Relaxed structures from a DFT study of an O vacancy in a stack of amorphous Ta2O5 between TiN(001) electrodes

They can include metastable forms and reference structures, such as a clean host or a free molecule. Learned potentials proposed many of the starting structures, and made any amorphous part.

A periodic cell (N65O99Ta40Ti65, net moment 1 μB), relaxed in r2SCAN:
269
Lattice="10.79 0 0 0 10.79 0 -0.1678 -0.109 26.7477" pbc="T T T"
Ti 10.092 0.852 0.031
N 1.397 1.34 0.019
N 5.553 2.139 0.005
N 3.054 3.809 0.026
N 0.572 5.471 0.03
Ti 2.697 5.833 0.021
Ti 8.461 9.274 0.036
N 10.496 9.634 -0.002
Ti 5.956 0.057 0.091
N 8.032 0.488 0.067
Ti 7.634 2.573 0.064
Ti 5.112 4.252 0.053
N 7.194 4.655 0.058
N 4.705 6.298 0.081
Ti 6.694 6.645 0.067
Ti 0.13 7.55 0.057
Ti 4.255 8.411 0.083
Ti 1.779 10.118 0.081
N 3.864 10.466 0.125
Ti 9.678 3.018 2.019
Ti 8.865 7.117 2.022
Ti 6.337 8.82 2.042
N 10.098 0.923 2.108
N 3.456 1.753 2.116
Ti 5.544 2.147 2.1
N 7.606 2.574 2.135
N 0.972 3.414 2.08
N 5.122 4.233 2.124
Ti 7.203 4.644 2.141
N 9.273 5.07 2.101
Ti 0.556 5.484 2.103
N 2.627 5.89 2.114
N 6.774 6.73 2.088
N 0.144 7.56 2.12
Ti 2.217 7.969 2.089
N 8.438 9.212 2.082
Ti 10.507 9.636 2.115
N 1.789 10.056 2.132
N 5.951 0.09 2.164
Ti 8.031 0.507 2.165
Ti 1.387 1.342 2.15
Ti 3.038 3.821 2.151
Ti 4.693 6.302 2.152
N 4.279 8.391 2.158
Ti 3.86 10.481 2.172
N 8.022 0.508 4.25
Ti 10.093 0.923 4.242
N 1.377 1.343 4.232
N 5.532 2.167 4.247
Ti 7.612 2.586 4.223
N 9.681 3.005 4.194
Ti 0.952 3.412 4.224
N 3.035 3.83 4.226
Ti 5.111 4.244 4.239
N 7.195 4.665 4.213
N 0.547 5.497 4.245
Ti 2.622 5.907 4.242
N 4.698 6.326 4.235
Ti 6.772 6.751 4.207
N 8.852 7.15 4.19
Ti 0.12 7.576 4.195
N 2.207 7.982 4.226
N 6.364 8.811 4.227
Ti 8.434 9.216 4.205
Ti 1.78 10.054 4.218
Ti 5.952 0.091 4.272
Ti 3.461 1.762 4.267
Ti 9.275 5.078 4.261
Ti 4.301 8.398 4.266
N 10.503 9.638 4.263
N 3.869 10.472 4.281
Ti 8.02 0.506 6.336
Ti 1.369 1.341 6.312
Ti 9.665 3.014 6.347
Ti 3.011 3.836 6.304
N 5.103 4.263 6.328
Ti 7.196 4.679 6.284
N 9.255 5.089 6.332
Ti 4.698 6.361 6.329
N 6.77 6.755 6.348
Ti 8.834 7.16 6.338
N 0.129 7.571 6.335
Ti 2.205 7.989 6.348
N 1.788 10.06 6.328
N 5.954 0.095 6.392
N 10.09 0.93 6.373
N 3.446 1.771 6.356
Ti 5.552 2.169 6.407
N 7.611 2.595 6.35
N 0.945 3.424 6.354
Ti 0.528 5.518 6.398
N 2.62 5.917 6.355
N 4.286 8.405 6.399
Ti 6.371 8.835 6.375
N 8.431 9.227 6.379
Ti 10.508 9.617 6.441
Ti 3.872 10.474 6.395
N 7.18 4.674 8.313
N 1.373 1.364 8.413
Ti 3.342 1.895 8.4
Ti 7.676 2.667 8.416
Ti 0.92 3.361 8.448
N 3.004 3.861 8.385
Ti 5.095 4.362 8.354
Ti 9.197 5.09 8.381
Ti 2.654 5.898 8.4
N 8.832 7.152 8.424
N 2.212 7.978 8.414
Ti 1.764 10.051 8.413
Ti 6.1 0.075 8.476
N 8.034 0.54 8.477
Ti 10.063 0.988 8.477
N 5.542 2.229 8.487
N 9.672 3.018 8.457
N 4.675 6.339 8.464
Ti 6.751 6.749 8.476
Ti 0.144 7.56 8.456
Ti 4.301 8.315 8.505
N 6.367 8.811 8.498
Ti 8.388 9.171 8.539
N 10.477 9.649 8.485
N 3.876 10.511 8.514
N 0.542 5.476 8.555
O 3.581 1.756 10.445
O 6.681 6.218 10.419
O 5.806 0.348 10.523
Ta 5.647 2.317 10.534
O 4.773 4.132 10.453
O 9.304 5.145 10.521
Ta 10.631 9.533 10.543
O 1.79 10.015 10.484
Ta 3.637 10.594 10.5
O 10.319 0.783 10.614
O 0.785 3.451 10.603
Ta 0.471 5.614 10.65
O 0.221 7.535 10.571
O 7.315 3.279 10.703
O 4.264 8.731 10.664
O 8.645 9.224 10.705
O 2.483 5.656 10.809
Ta 7.668 5.23 11.536
Ta 0.349 2.085 11.87
Ta 3.981 5.102 11.86
O 4.572 6.763 12.295
O 8.171 7.01 12.337
O 1.448 0.677 12.526
O 5.392 2.084 12.459
O 4.249 10.584 12.527
O 0.163 5.373 12.561
O 10.345 9.37 12.575
O 6.011 4.675 12.709
Ta 4.276 8.603 12.711
Ta 8.309 8.822 12.658
O 6.342 9.215 12.76
O 9.579 2.557 12.865
O 2.404 8.796 12.948
O 7.981 0.204 13.139
Ta 6.014 0.49 13.207
O 1.092 3.098 13.378
O 3.249 4.407 13.431
O 8.43 4.686 13.579
Ta 1.131 10.018 13.801
Ta 10.5 4.251 14.007
O 7.115 2.367 14.261
Ta 6.77 4.268 14.439
O 10.416 0.376 14.5
O 8.75 8.523 14.517
Ta 8.846 1.335 14.58
O 4.48 8.274 14.565
O 5.529 0.239 14.958
O 10.197 6.002 15.023
O 6.315 6.148 14.963
O 0.597 8.639 15.053
O 2.296 -0.004 15.162
O 4.93 3.728 15.34
Ta 3.041 4.378 15.346
O 9.583 3.001 15.454
O 1.129 4.261 15.593
O 3.468 6.075 15.621
Ta 9.961 7.645 15.73
O 7.971 0.455 15.982
Ta 5.169 7.258 15.997
O 7.227 4.139 16.487
O 6.141 8.816 16.529
Ta 6.237 -0.062 16.791
O 0.735 1.737 16.762
Ta 2.159 0.574 16.95
O 8.32 7.377 16.896
O 5.801 1.816 17.232
Ta 10.478 3.341 17.277
Ta 5.532 3.62 17.356
O 3.524 3.821 17.43
O 9.391 4.94 17.495
O 5.805 5.877 17.477
O 0.107 7.704 17.529
O 3.898 7.672 17.481
O 4.297 10.518 17.547
Ta 7.753 5.859 17.7
O 1.947 9.71 17.988
O 1.061 4.104 18.288
O 10.138 10.167 18.39
O 7.296 10.543 18.401
O 9.635 2.591 18.733
Ta 3.749 9.013 18.672
O 2.326 1.552 18.795
Ta 0.491 8.692 19.051
O 5.747 3.752 19.196
Ta 2.613 3.67 19.257
O 7.842 6.324 19.526
Ta 8.698 10.318 19.632
O 5.316 8.739 19.699
O 2.419 8.105 19.835
O 9.453 8.495 19.946
O 2.822 5.31 19.99
O 0.387 6.997 20.278
O 1.025 10.358 20.347
O 6.07 1.042 20.468
O 3.787 2.647 20.542
O 9.769 4.786 20.522
Ta 2.202 0.901 20.63
O 3.705 10.551 20.573
O 9.296 0.948 20.679
O 1.249 2.918 20.728
Ta 9.427 2.891 20.733
Ta 9.322 6.59 20.723
O 7.648 3.141 20.945
Ta 5.676 2.86 21.045
O 7.522 9.594 21.001
Ta 5.711 10.043 21.032
Ta 2.167 6.721 21.326
O 5.625 4.486 22.136
O 3.854 6.462 22.12
O 1.109 5.328 22.219
O 1.626 1.283 22.547
O 8.896 6.801 22.49
O 9.979 2.925 22.589
O 5.435 1.933 22.722
O 1.83 7.981 22.686
O 5.449 9.297 22.695
O 10.399 9.833 22.703
Ta 1.397 3.532 22.77
O 3.129 3.88 23.043
Ta 4.652 5.358 23.499
Ta 0.504 0.134 23.687
O 5.871 6.678 24.228
Ta 9.021 6.934 24.5
O 7.878 8.534 24.468
Ta 5.904 8.782 24.547
Ta 5.37 1.904 24.607
Ta 9.331 2.997 24.617
O 0.692 3.345 24.564
O 9.035 4.976 24.567
O 2.867 6.025 24.634
Ta 2.114 7.797 24.612
O 9.939 1.026 24.684
O 7.49 2.465 24.667
O 0.051 7.387 24.67
O 3.963 8.453 24.743
O 1.608 9.81 24.74
O 5.857 -0.032 24.782
O 3.553 1.583 24.798
O 5.096 3.939 24.773
N 8.673 7.034 26.611
Ti 3.241 1.612 26.705
N 9.536 2.886 26.655
Ti 0.892 3.335 26.714
Ti 9.092 4.96 26.712
N 2.038 7.853 26.714
N 6.171 8.657 26.654

A periodic cell (N65O99Ta40Ti65, net moment 1.8 μB), relaxed in r2SCAN:
269
Lattice="10.79 0 0 0 10.79 0 -0.1678 -0.109 26.7477" pbc="T T T"
Ti 10.095 0.859 0.038
N 1.402 1.343 0.014
N 3.059 3.811 0.021
Ti 5.12 4.249 0.035
N 0.576 5.477 0.039
Ti 2.706 5.834 0.014
Ti 8.464 9.275 0.037
Ti 5.963 0.056 0.084
N 8.036 0.488 0.069
Ti 7.634 2.572 0.072
N 7.199 4.659 0.059
N 4.711 6.296 0.077
Ti 6.696 6.649 0.07
Ti 0.143 7.553 0.059
Ti 4.255 8.41 0.091
Ti 1.784 10.12 0.081
N 3.87 10.468 0.123
Ti 9.688 3.023 2.026
Ti 8.872 7.117 2.022
N 10.106 0.925 2.114
N 3.466 1.754 2.109
Ti 5.551 2.147 2.103
N 7.615 2.575 2.135
N 0.982 3.416 2.082
Ti 3.046 3.82 2.149
N 5.131 4.233 2.114
Ti 7.21 4.644 2.14
N 9.282 5.072 2.105
Ti 0.566 5.487 2.108
N 2.636 5.892 2.109
Ti 4.702 6.301 2.15
N 6.782 6.731 2.089
N 0.152 7.562 2.12
Ti 2.224 7.971 2.097
Ti 6.347 8.821 2.051
N 8.446 9.212 2.083
Ti 10.515 9.638 2.116
N 1.798 10.057 2.133
N 5.959 0.091 2.159
Ti 8.038 0.508 2.164
Ti 1.398 1.343 2.15
N 4.288 8.392 2.158
Ti 3.869 10.485 2.168
Ti 10.107 0.923 4.245
N 1.39 1.343 4.233
N 5.545 2.166 4.243
Ti 7.628 2.586 4.219
N 9.694 3.006 4.2
Ti 0.963 3.412 4.227
N 3.048 3.83 4.222
Ti 5.125 4.245 4.237
N 7.207 4.665 4.212
N 0.559 5.499 4.249
Ti 2.635 5.908 4.245
N 4.711 6.326 4.234
Ti 6.785 6.753 4.204
N 8.864 7.152 4.195
Ti 0.131 7.579 4.194
N 2.218 7.983 4.231
N 6.377 8.811 4.231
Ti 8.448 9.218 4.207
Ti 1.793 10.055 4.221
Ti 5.965 0.089 4.27
N 8.034 0.508 4.252
Ti 3.473 1.761 4.264
Ti 9.285 5.081 4.267
Ti 4.313 8.398 4.259
N 10.516 9.639 4.27
N 3.881 10.472 4.282
Ti 8.038 0.506 6.344
Ti 1.387 1.341 6.316
Ti 3.026 3.837 6.298
N 5.121 4.262 6.313
Ti 7.216 4.679 6.281
N 9.272 5.091 6.339
Ti 4.71 6.363 6.329
Ti 8.851 7.162 6.348
N 0.143 7.572 6.347
N 1.804 10.06 6.338
N 5.971 0.093 6.388
N 10.109 0.93 6.381
N 3.464 1.769 6.357
Ti 5.571 2.162 6.392
N 7.63 2.594 6.351
Ti 9.68 3.015 6.353
N 0.962 3.425 6.358
Ti 0.544 5.519 6.392
N 2.635 5.918 6.356
N 6.785 6.755 6.353
Ti 2.217 7.988 6.354
N 4.301 8.404 6.401
Ti 6.389 8.832 6.378
N 8.449 9.227 6.386
Ti 3.889 10.469 6.401
Ti 10.525 9.618 6.455
Ti 5.129 4.353 8.326
N 7.198 4.675 8.314
N 1.395 1.367 8.418
Ti 3.361 1.892 8.404
Ti 7.703 2.664 8.431
Ti 0.944 3.366 8.449
N 3.021 3.857 8.371
Ti 9.207 5.087 8.387
Ti 2.669 5.897 8.409
N 8.849 7.153 8.437
N 2.229 7.979 8.422
Ti 1.785 10.052 8.429
Ti 6.119 0.071 8.469
N 8.057 0.541 8.482
Ti 10.089 0.995 8.478
N 5.567 2.216 8.474
N 9.698 3.02 8.467
N 4.694 6.332 8.467
Ti 6.767 6.745 8.495
Ti 0.161 7.56 8.481
Ti 4.318 8.314 8.514
N 6.386 8.807 8.503
N 10.499 9.654 8.506
N 3.896 10.503 8.518
N 0.555 5.476 8.573
Ti 8.409 9.174 8.551
O 4.846 4.108 10.344
O 3.608 1.749 10.435
O 6.686 6.213 10.448
O 5.831 0.331 10.503
Ta 5.697 2.3 10.534
O 9.322 5.136 10.513
O 1.815 10.045 10.517
Ta 3.681 10.587 10.513
O 0.244 7.535 10.601
Ta 10.674 9.518 10.569
O 10.391 0.835 10.667
O 7.374 3.218 10.658
O 0.863 3.469 10.655
Ta 0.498 5.596 10.682
O 2.514 5.72 10.688
O 4.272 8.72 10.692
O 8.677 9.246 10.711
Ta 7.716 5.263 11.583
Ta 4.069 5.155 11.694
Ta 0.41 2.078 11.899
O 5.427 2.066 12.439
O 4.551 6.785 12.385
O 8.224 7.009 12.358
O 4.282 10.601 12.528
O 1.468 0.721 12.642
O 6.018 4.66 12.592
O 0.141 5.31 12.582
O 10.359 9.384 12.595
Ta 8.328 8.85 12.666
Ta 4.286 8.619 12.765
O 6.362 9.223 12.76
O 9.717 2.56 12.945
O 3.347 4.158 13.02
O 2.415 8.836 13.013
O 8.021 0.192 13.139
Ta 6.059 0.491 13.242
O 1.216 3.181 13.635
O 8.325 4.601 13.594
Ta 1.111 10.006 13.891
Ta 10.404 4.277 14.095
O 7.057 2.229 14.268
Ta 6.572 4.168 14.401
O 8.708 8.577 14.532
O 10.386 0.323 14.586
O 4.498 8.265 14.612
Ta 8.799 1.263 14.701
Ta 2.704 4.027 14.871
O 6.08 5.999 14.896
O 5.525 0.063 14.964
O 10.037 6.023 15.011
O 0.547 8.586 15.073
O 4.761 3.58 15.236
O 2.239 0.003 15.251
O 3.35 5.761 15.303
O 9.493 2.958 15.495
O 0.936 4.305 15.707
Ta 9.863 7.655 15.771
Ta 4.748 6.923 15.923
O 7.888 0.314 15.996
O 7.086 4.114 16.391
O 0.67 1.764 16.838
O 8.122 7.355 16.813
Ta 6.07 10.61 16.831
Ta 2.126 0.618 17.045
O 5.476 8.692 16.975
O 5.745 1.702 17.179
Ta 10.427 3.38 17.303
Ta 5.421 3.515 17.299
O 3.384 7.295 17.329
O 5.646 5.813 17.442
O 9.234 4.923 17.475
O 4.114 10.629 17.546
O 3.515 3.706 17.607
O -0.051 7.721 17.562
Ta 7.6 5.844 17.672
O 1.909 9.639 17.887
Ta 3.731 8.816 18.288
O 0.964 4.155 18.365
O 10.112 10.202 18.436
O 7.232 10.433 18.351
O 9.59 2.614 18.773
O 2.276 1.53 18.879
O 5.9 3.663 19.1
Ta 0.459 8.725 19.072
Ta 2.543 3.699 19.28
O 7.797 6.363 19.484
Ta 8.614 10.314 19.643
O 2.436 8.123 19.747
O 5.02 8.808 19.698
O 2.815 5.351 19.995
O 9.424 8.533 19.991
O 0.36 7.035 20.292
O 6.005 1.021 20.38
O 1.054 10.318 20.363
O 3.783 2.729 20.527
O 9.725 4.803 20.529
Ta 2.139 0.927 20.74
O 9.231 0.941 20.702
Ta 9.41 2.885 20.749
Ta 9.278 6.602 20.703
O 1.199 2.927 20.795
O 7.396 9.572 20.933
Ta 5.676 2.842 20.964
O 7.641 3.133 20.998
Ta 5.56 10.04 21.015
O 3.667 -0.036 21.091
Ta 2.188 6.786 21.254
O 5.592 4.483 22.081
O 3.839 6.488 22.123
O 1.114 5.387 22.214
O 8.866 6.804 22.479
O 1.506 1.309 22.621
O 9.954 2.97 22.62
O 5.501 1.934 22.688
O 1.849 8.018 22.671
O 5.476 9.224 22.686
O 10.345 9.803 22.739
Ta 1.353 3.609 22.784
O 3.108 3.892 23.045
Ta 4.645 5.335 23.449
Ta 0.455 0.102 23.725
O 5.862 6.672 24.207
Ta 9.025 6.941 24.485
O 7.881 8.536 24.468
Ta 5.905 8.757 24.51
Ta 5.383 1.898 24.557
Ta 9.325 3.014 24.618
O 0.665 3.396 24.592
O 9.018 4.989 24.573
O 2.846 6.028 24.643
Ta 2.119 7.797 24.573
O 9.912 1.039 24.701
O 7.487 2.47 24.683
O 0.056 7.384 24.663
O 5.854 -0.043 24.772
O 3.57 1.587 24.784
O 5.103 3.934 24.754
O 3.964 8.45 24.754
O 1.611 9.801 24.756
N 8.682 7.038 26.603
N 6.168 8.657 26.644
Ti 3.251 1.614 26.689
N 5.394 2.028 26.737
N 9.535 2.893 26.662
Ti 0.893 3.341 26.711
Ti 9.094 4.968 26.719
N 2.044 7.855 26.705
N 10.332 9.529 26.744

A periodic cell (N65O99Ta40Ti65), relaxed in r2SCAN:
269
Lattice="10.79 0 0 0 10.79 0 -0.1678 -0.109 26.7477" pbc="T T T"
Ti 10.086 0.845 0.033
N 1.392 1.327 0.003
N 3.049 3.795 0.02
Ti 5.11 4.231 0.034
N 0.564 5.464 0.036
Ti 2.695 5.82 0.015
Ti 8.451 9.255 0.034
Ti 5.954 0.035 0.08
N 8.026 0.471 0.063
Ti 7.626 2.554 0.07
N 7.189 4.642 0.062
N 4.7 6.277 0.073
Ti 6.684 6.638 0.064
Ti 0.137 7.536 0.054
Ti 4.248 8.389 0.092
Ti 1.775 10.101 0.075
N 3.86 10.45 0.119
Ti 9.68 3.003 2.024
Ti 8.863 7.096 2.02
N 10.097 0.903 2.11
Ti 1.389 1.322 2.143
N 3.455 1.732 2.104
Ti 5.539 2.124 2.105
N 7.605 2.553 2.131
N 0.972 3.396 2.083
Ti 3.036 3.797 2.146
N 5.121 4.211 2.116
Ti 7.2 4.623 2.139
N 9.271 5.05 2.107
Ti 0.556 5.466 2.104
N 2.626 5.87 2.108
Ti 4.692 6.277 2.146
N 6.772 6.708 2.087
N 0.142 7.54 2.116
Ti 2.213 7.95 2.098
Ti 6.337 8.797 2.054
N 8.436 9.19 2.079
Ti 10.505 9.615 2.111
N 1.788 10.035 2.129
N 5.949 0.067 2.154
Ti 8.028 0.486 2.157
N 4.277 8.368 2.155
Ti 3.859 10.463 2.163
N 8.024 0.48 4.244
Ti 10.098 0.895 4.244
N 1.379 1.316 4.229
N 5.534 2.139 4.238
Ti 7.618 2.557 4.218
N 9.683 2.979 4.196
Ti 0.95 3.387 4.228
N 3.038 3.803 4.223
Ti 5.117 4.221 4.241
N 7.198 4.635 4.217
Ti 2.626 5.879 4.243
N 4.7 6.298 4.237
Ti 6.775 6.724 4.205
N 8.855 7.123 4.196
Ti 0.122 7.548 4.188
N 2.207 7.954 4.232
N 6.367 8.781 4.229
Ti 8.437 9.19 4.203
Ti 1.782 10.025 4.22
Ti 5.955 0.058 4.266
Ti 3.459 1.734 4.261
Ti 9.272 5.052 4.269
N 0.548 5.471 4.254
Ti 4.301 8.367 4.253
N 10.506 9.608 4.266
N 3.87 10.444 4.277
Ti 8.025 0.472 6.334
Ti 1.379 1.308 6.312
Ti 9.673 2.984 6.34
Ti 3.018 3.804 6.304
N 5.112 4.229 6.319
Ti 7.203 4.641 6.293
N 9.26 5.057 6.348
Ti 4.702 6.325 6.338
N 0.133 7.538 6.35
N 1.794 10.026 6.335
N 5.956 0.057 6.377
N 10.099 0.895 6.373
N 3.453 1.737 6.357
Ti 5.551 2.129 6.37
N 7.619 2.558 6.352
N 0.952 3.394 6.356
Ti 0.536 5.488 6.415
N 2.627 5.884 6.36
N 6.777 6.719 6.355
Ti 8.841 7.128 6.352
Ti 2.207 7.952 6.355
N 4.29 8.368 6.4
Ti 6.379 8.794 6.372
N 8.438 9.193 6.383
Ti 10.516 9.583 6.448
Ti 3.875 10.435 6.397
Ti 5.13 4.317 8.339
N 7.186 4.634 8.345
N 1.379 1.327 8.415
Ti 3.336 1.853 8.403
Ti 0.929 3.329 8.442
N 3.015 3.819 8.385
Ti 9.184 5.04 8.404
Ti 2.663 5.858 8.421
N 8.844 7.119 8.438
N 2.22 7.941 8.426
Ti 1.775 10.012 8.424
Ti 6.094 0.023 8.45
N 8.043 0.491 8.461
Ti 10.081 0.96 8.463
N 5.542 2.167 8.46
Ti 7.709 2.593 8.453
N 9.684 2.981 8.461
N 4.692 6.294 8.478
Ti 6.758 6.721 8.501
Ti 0.152 7.521 8.491
Ti 4.308 8.276 8.511
N 6.376 8.773 8.498
Ti 8.402 9.147 8.541
N 10.492 9.616 8.507
N 3.879 10.46 8.518
N 0.542 5.437 8.568
O 3.562 1.7 10.429
O 4.919 4.086 10.376
O 5.792 0.266 10.48
Ta 5.687 2.229 10.521
O 7.448 2.792 10.474
O 6.748 6.305 10.47
O 1.804 10.003 10.52
Ta 3.673 10.548 10.517
O 9.282 5.111 10.568
O 0.234 7.501 10.614
Ta 10.678 9.479 10.572
O 10.377 0.805 10.663
O 0.834 3.437 10.656
Ta 0.499 5.557 10.657
O 2.515 5.641 10.74
O 4.266 8.679 10.727
O 8.676 9.234 10.734
Ta 4.08 5.096 11.732
Ta 7.785 5.508 11.71
Ta 0.38 2.044 11.886
O 5.433 2.069 12.438
O 4.531 6.742 12.409
O 8.278 7.114 12.486
O 4.296 10.6 12.536
O 1.491 0.738 12.632
O 6.134 4.663 12.56
O 0.153 5.296 12.595
O 10.388 9.44 12.604
Ta 8.409 9.023 12.723
Ta 4.328 8.606 12.782
O 6.369 9.255 12.816
O 9.725 2.562 12.975
O 8.04 0.231 13.13
O 3.442 4.078 13.091
O 2.463 8.889 13.064
Ta 6.05 0.502 13.271
O 1.234 3.167 13.639
O 8.375 4.625 13.675
Ta 1.214 10.09 13.98
Ta 10.407 4.314 14.098
O 7.099 2.236 14.268
Ta 6.575 4.17 14.411
O 10.428 0.364 14.592
O 4.489 8.187 14.63
O 8.758 8.681 14.566
Ta 8.834 1.299 14.72
Ta 2.668 3.795 14.907
O 6.051 5.96 14.884
O 5.509 0.136 14.991
O 10.091 6.067 15.015
O 0.591 8.636 15.071
O 2.303 0.135 15.299
O 4.84 3.509 15.285
O 3.358 5.569 15.434
O 9.525 2.957 15.546
O 0.949 4.312 15.695
Ta 9.912 7.702 15.782
Ta 4.647 6.825 15.932
O 7.92 0.298 15.973
O 7.119 4.147 16.425
Ta 2.488 1.273 16.845
O 8.115 7.374 16.753
Ta 6.122 10.614 16.846
O 0.75 1.804 16.878
O 5.452 8.796 16.98
O 5.94 1.751 17.243
Ta 10.425 3.448 17.324
Ta 5.462 3.497 17.303
O 3.34 7.4 17.281
O 5.627 5.846 17.441
O 4.146 0.037 17.469
O 9.266 4.982 17.475
O -0.063 7.771 17.547
O 3.475 3.24 17.58
Ta 7.6 5.891 17.648
O 1.92 9.722 17.884
Ta 3.672 8.964 18.199
O 1.027 4.194 18.329
O 7.295 10.44 18.356
O 10.141 10.275 18.453
O 9.612 2.645 18.765
O 2.285 1.51 18.933
Ta 0.537 8.842 19.015
O 5.77 3.745 19.133
Ta 2.531 3.656 19.336
O 7.836 6.408 19.449
O 4.988 9.012 19.628
O 2.52 8.155 19.738
Ta 8.648 10.341 19.673
O 2.867 5.345 19.942
O 9.441 8.572 19.986
O 0.414 7.086 20.24
O 5.97 1.075 20.326
O 1.052 10.287 20.441
O 9.752 4.84 20.479
O 3.763 2.743 20.613
O 9.258 0.996 20.714
Ta 9.396 2.938 20.748
Ta 9.338 6.656 20.665
Ta 2.125 0.921 20.764
O 1.2 2.961 20.773
O 7.622 3.189 20.934
Ta 5.657 2.877 20.983
O 7.39 9.656 20.962
Ta 5.548 10.118 21.01
O 3.654 0.011 21.212
Ta 2.23 6.813 21.189
O 5.598 4.484 22.122
O 3.852 6.472 22.111
O 1.139 5.397 22.164
O 8.926 6.824 22.452
O 1.445 1.354 22.621
O 9.929 3.035 22.611
O 1.872 8.005 22.649
O 5.541 1.907 22.683
O 5.473 9.194 22.665
Ta 1.34 3.64 22.791
O 10.318 9.8 22.758
O 3.096 3.893 23.069
Ta 4.624 5.34 23.471
Ta 0.442 0.103 23.726
O 5.854 6.663 24.226
Ta 9.024 6.942 24.462
Ta 2.107 7.794 24.546
O 7.866 8.522 24.453
Ta 5.89 8.752 24.468
Ta 5.378 1.889 24.554
Ta 9.313 3.022 24.622
O 0.646 3.421 24.592
O 8.992 4.997 24.57
O 2.837 6.025 24.637
O 9.904 1.048 24.693
O 7.479 2.465 24.685
O 0.058 7.375 24.653
O 1.606 9.793 24.746
O 5.846 -0.057 24.765
O 3.565 1.572 24.774
O 5.095 3.918 24.757
O 3.957 8.441 24.754
N 8.673 7.025 26.59
N 6.155 8.642 26.633
Ti 3.241 1.596 26.683
N 5.386 2.009 26.732
N 9.524 2.88 26.665
Ti 0.88 3.326 26.713
Ti 9.08 4.956 26.718
N 2.036 7.84 26.696
N 10.322 9.513 26.739
